Relaxed surfaces of AgGaZnS3 (C2221)

Miller indices refer to the conventional cell with roughly a = 15.9 Å, b = 5.6 Å, c = 5.6 Å. A slab's termination, or an adsorbate's site, needn't be the most stable one. Unless it was free, the lattice is the bulk crystal's, which may come from another functional.

A (310) slab (6 Ag, 6 Ga, 18 S and 6 Zn atoms), relaxed in r2SCAN:
36
Lattice="5.5104 0 0 0 11.6813 0 0 0 24.3489" pbc="T T F"
S 1.579 10.842 6.724
S 1.268 6.462 7.288
S 1.406 2.756 7.465
Ag 2.332 8.693 7.581
Ga 2.434 0.806 7.818
Zn 2.475 4.712 8.029
Ag 0.32 10.5 8.887
Ga 0.079 6.626 9.182
S 4.089 0.763 9.332
Zn 5.496 2.645 9.32
S 4.341 4.665 9.309
S 4.228 8.468 9.285
S 1.425 6.635 11.059
Ga 2.842 8.434 11.119
S 1.546 10.33 11.187
Zn 2.839 0.602 11.344
S 1.291 2.391 11.284
Ag 2.701 4.474 11.254
Zn 0.084 10.194 13.004
Ag 5.457 6.322 13.094
S 4.046 8.406 13.065
S 4.301 0.466 13.162
Ga 0.087 2.363 13.23
S 4.18 4.161 13.29
S 1.586 6.132 15.04
Zn 2.741 8.151 15.029
S 1.334 10.033 15.017
S 1.473 2.329 15.064
Ga 2.834 4.17 15.167
Ag 3.075 0.297 15.462
Zn 5.23 6.084 16.32
Ga 5.189 9.991 16.531
Ag 5.088 2.104 16.768
S 4.161 8.04 16.884
S 4.023 4.334 17.061
S 4.334 11.636 17.624

A (310) slab (6 Ag, 6 Ga, 18 S and 6 Zn atoms), relaxed in r2SCAN:
36
Lattice="5.5104 0 0 0 11.6813 0 0 0 24.3296" pbc="T T F"
S 4.558 7.878 6.922
S 3.876 4.158 7.155
S 4.077 11.564 7.383
Ag 5.149 2.17 7.725
Zn 5.167 5.844 7.807
Ga 5.245 9.729 7.865
Ag 2.973 7.687 8.861
Zn 2.872 3.885 9.178
S 1.52 9.777 9.198
Ga 2.776 0.043 9.253
S 1.524 1.923 9.349
S 1.348 5.746 9.352
S 4.31 3.785 11.109
Zn 0.046 1.804 11.191
S 4.141 7.478 11.212
Ag 0 9.597 11.243
S 4.049 11.658 11.163
Ga 0.071 5.69 11.253
Ag 2.755 3.619 13.086
S 1.386 5.738 13.118
Ga 2.827 7.526 13.076
Zn 2.801 11.412 13.139
S 1.294 1.557 13.167
S 1.555 9.431 13.221
S 4.103 7.47 14.978
S 4.279 11.293 14.98
Ga 0.021 1.492 15.077
S 4.275 3.438 15.132
Zn 0.117 9.331 15.151
Ag 0.218 5.529 15.469
Ga 2.49 3.486 16.464
Zn 2.412 7.372 16.522
Ag 2.393 11.045 16.604
S 1.322 1.651 16.947
S 1.121 9.058 17.174
S 1.803 5.338 17.408

A (011) slab (12 Ag, 12 Ga, 36 S and 12 Zn atoms), relaxed in r2SCAN:
72
Lattice="7.9362 0 0 0 15.882 0 0 0 24.6446" pbc="T T F"
S 5.959 8.007 6.752
S 1.754 2.985 6.871
S 5.602 13.119 7.29
S 1.982 13.211 7.357
S 5.785 2.757 7.499
S 1.693 7.752 7.453
Zn 3.643 3.682 7.841
Ga 7.681 8.817 7.776
Ag 3.939 8.908 7.774
Ag 7.736 14.219 7.801
Zn 7.867 3.77 7.902
Ga 3.839 14.232 7.937
Ag 1.675 1.725 9.028
Ag 5.764 6.863 8.985
S 7.717 10.632 9.101
S 3.787 0.204 9.192
Ga 5.739 1.433 9.347
Zn 1.775 11.907 9.255
Zn 5.742 11.918 9.265
S 3.696 5.327 9.447
Ga 1.811 6.607 9.412
S 7.621 0.156 9.511
S 3.76 10.658 9.546
S 7.812 5.369 9.556
S 5.646 2.751 11.232
S 1.526 13.213 11.223
Ag 3.671 14.559 11.235
S 1.815 7.971 11.264
Ag 7.608 9.324 11.289
S 5.828 13.229 11.258
Ga 7.653 14.622 11.331
S 1.725 2.755 11.439
Zn 3.7 4.058 11.434
S 5.504 7.928 11.397
Ga 3.67 9.303 11.392
Zn 7.642 4.001 11.453
S 3.588 10.696 13.206
Zn 5.607 11.942 13.192
Zn 1.612 11.999 13.211
S 7.745 15.869 13.247
Ga 1.643 1.362 13.252
Ga 5.596 6.681 13.314
S 3.498 0.03 13.381
Ag 5.641 1.383 13.355
S 3.786 5.272 13.422
S 7.421 5.288 13.387
Ag 1.642 6.618 13.41
S 7.603 10.692 13.413
S 1.552 2.717 15.099
S 5.628 8.097 15.134
S 5.437 13.31 15.089
S 1.616 13.268 15.198
Ga 3.502 14.548 15.232
Ga 7.51 9.374 15.298
Zn 3.537 3.966 15.39
Zn 7.507 3.977 15.38
S 5.532 2.691 15.544
S 1.526 8.145 15.453
Ag 3.638 9.666 15.617
Ag 7.485 14.804 15.66
Ga 1.473 6.291 16.708
Zn 5.382 11.711 16.743
Ag 5.513 6.278 16.844
Zn 1.67 11.623 16.804
Ga 5.568 0.876 16.869
Ag 1.374 0.967 16.871
S 7.464 10.698 17.145
S 3.619 15.693 17.191
S 3.331 5.27 17.287
S 7.647 5.178 17.355
S 3.558 10.926 17.774
S 7.29 0.066 17.892

A (201) slab (6 Ag, 6 Ga, 18 S and 6 Zn atoms), relaxed in r2SCAN with the first 12 atoms held:
36
Lattice="5.7114 0 0 -2.8557 9.6656 0 0 0 27.4893" pbc="T T F"
Ag 2.856 5.141 11.727
S 1.25 7.068 12.067
Ag 2.856 8.995 12.406
S 4.189 1.28 12.898
Zn 0 3.054 13.176
S -1.334 4.92 13.727
Ga 0 6.763 13.956
S -1.25 8.639 14.33
Ga 2.856 0.85 14.705
S 1.522 2.693 14.934
Zn 2.856 4.559 15.485
S 1.334 6.332 15.762
S 0.871 3.856 7.262
Ag 2.731 2.571 7.836
Ag 2.475 5.498 8.247
S 1.349 7.764 8.337
S 4.4 1.75 9.275
Ga 0.057 3.637 9.326
Zn 2.569 9.359 9.265
S -1.266 5.479 9.762
Ga 0.044 7.319 10.106
S -1.242 9.218 10.445
Zn 2.829 1.496 11.009
S 1.299 3.221 11.236
Ag 2.852 8.333 16.304
S 4.084 0.589 16.6
Ag 0.218 2.296 17.093
S 4.234 4.299 17.366
Zn -0.016 6.15 17.705
S -1.236 8.028 18.225
Ga 2.974 0.246 18.623
Ga 2.522 3.954 18.741
S 1.586 2.021 19.191
Zn 2.517 7.766 19.362
S 1.432 5.721 19.52
S 1.557 9.544 20.232

A (100) slab (4 Ag, 4 Ga, 12 S and 4 Zn atoms), relaxed in r2SCAN:
24
Lattice="5.5104 0 0 0 5.7114 0 0 0 30.2023" pbc="T T F"
Zn 2.755 0 8.354
S 1.094 1.37 8.352
S 4.416 4.341 8.352
Ag 2.755 2.856 9.565
Ga 0 0 9.824
S 4.098 1.265 11.122
S 1.412 4.447 11.122
Ga 2.755 0 12.472
Ag 0 2.856 12.492
S 1.503 1.334 13.841
S 4.008 4.378 13.841
Zn 0 0 15.074
Zn 2.755 2.856 15.128
S 4.258 1.522 16.361
S 1.252 4.189 16.361
Ag 2.755 0 17.71
Ga 0 2.856 17.731
S 1.343 1.591 19.08
S 4.167 4.12 19.08
Ga 2.755 2.856 20.378
Ag 0 0 20.638
Zn 0 2.856 21.848
S 3.849 1.485 21.85
S 1.661 4.226 21.85
